Relaxed surfaces of BaScSb (P4/nmm)

Miller indices refer to the conventional cell with roughly a = 4.7 Å, c = 8.6 Å. A slab's termination, or an adsorbate's site, needn't be the most stable one. Unless it was free, the lattice is the bulk crystal's, which may come from another functional.

A (001) slab (4 Ba, 4 Sb and 4 Sc atoms, net moment 7.6 μB), relaxed in r2SCAN+rVV10:
12
Lattice="4.7072 0 0 0 4.7072 0 0 0 30.8977" pbc="T T F"
Ba 3.53 3.53 7.914
Sb 1.177 1.177 9.12
Sc 3.53 1.177 11.034
Sc 1.177 3.53 11.034
Sb 3.53 3.53 12.962
Ba 1.177 1.177 14.176
Ba 3.53 3.53 16.722
Sb 1.177 1.177 17.936
Sc 3.53 1.177 19.863
Sc 1.177 3.53 19.863
Sb 3.53 3.53 21.778
Ba 1.177 1.177 22.984
